Relaxed point defects in Sc3Mo4N8 (P63/mmc)

Each is one defect in a periodic cell, named by the atoms that it adds and removes. Nearby atoms may have rearranged, and its site needn't be the most stable one. Unless it was free, the lattice is the bulk crystal's, which may come from another functional.

One N vacancy (Mo24N47Sc18), relaxed in r2SCAN:
89
Lattice="-8.8543 -5.112 0 8.8543 -5.112 0 0 0 10.6051" pbc="T T T"
Sc -4.422 -7.669 0.013
Sc 4.422 -7.669 0.013
Sc -1.489 -7.649 0.01
Sc 1.489 -7.649 0.01
Sc 0 -5.155 0.021
Sc -5.944 -5.102 0.021
Sc 5.944 -5.102 0.021
Sc -1.479 -2.566 0.005
Sc 1.479 -2.566 0.005
N -4.451 -5.974 1.385
N 4.451 -5.974 1.385
N -1.492 -5.941 1.369
N 1.492 -5.941 1.369
N -5.907 -3.412 1.364
N -2.957 -3.393 1.378
N 0 -3.413 1.353
N 2.957 -3.393 1.378
N 5.907 -3.412 1.364
N -1.488 -0.869 1.377
N 1.488 -0.869 1.377
Mo 0 -6.79 2.574
Mo -1.509 -4.276 2.649
Mo 1.509 -4.276 2.649
Mo -2.95 -6.785 2.65
Mo 2.95 -6.785 2.65
Mo -7.342 -4.294 2.68
Mo -4.399 -4.269 2.653
Mo 4.399 -4.269 2.653
Mo 7.342 -4.294 2.68
Mo -2.949 -1.717 2.656
Mo 0 -1.679 2.658
Mo 2.949 -1.717 2.656
N 0 -8.5 3.83
N -4.448 -5.974 3.918
N -1.481 -5.974 3.907
N 1.481 -5.974 3.907
N 4.448 -5.974 3.918
N -2.953 -3.399 3.924
N 0 -3.421 3.943
N 2.953 -3.399 3.924
N -1.47 -0.916 3.937
N 1.47 -0.916 3.937
N -2.978 -8.493 3.964
N 2.978 -8.493 3.964
Sc -1.461 -7.671 5.249
Sc 1.461 -7.671 5.249
Sc -4.419 -7.664 5.306
Sc 4.419 -7.664 5.306
Sc -5.931 -5.11 5.264
Sc 0 -5.13 5.272
Sc 5.931 -5.11 5.264
Sc -1.477 -2.569 5.3
Sc 1.477 -2.569 5.3
N 0 -6.821 6.647
N -1.488 -9.361 6.683
N 1.488 -9.361 6.683
N -2.949 -6.836 6.688
N 2.949 -6.836 6.688
N -4.45 -4.254 6.688
N -1.458 -4.263 6.685
N 1.458 -4.263 6.685
N 4.45 -4.254 6.688
N -2.948 -1.702 6.661
N 0 -1.733 6.69
N 2.948 -1.702 6.661
Mo 0 -8.546 7.944
Mo -1.497 -5.956 7.947
Mo 1.497 -5.956 7.947
Mo -4.404 -5.946 7.955
Mo 4.404 -5.946 7.955
Mo -5.905 -3.409 7.951
Mo -2.953 -3.442 7.952
Mo 0 -3.419 7.951
Mo 2.953 -3.442 7.952
Mo 5.905 -3.409 7.951
Mo -1.448 -0.84 7.953
Mo 1.448 -0.84 7.953
N -1.478 -9.357 9.22
N 1.478 -9.357 9.22
N -2.946 -6.835 9.22
N 0 -6.823 9.23
N 2.946 -6.835 9.22
N -4.45 -4.252 9.216
N -1.457 -4.26 9.213
N 1.457 -4.26 9.213
N 4.45 -4.252 9.216
N -2.949 -1.705 9.246
N 0 -1.734 9.217
N 2.949 -1.705 9.246
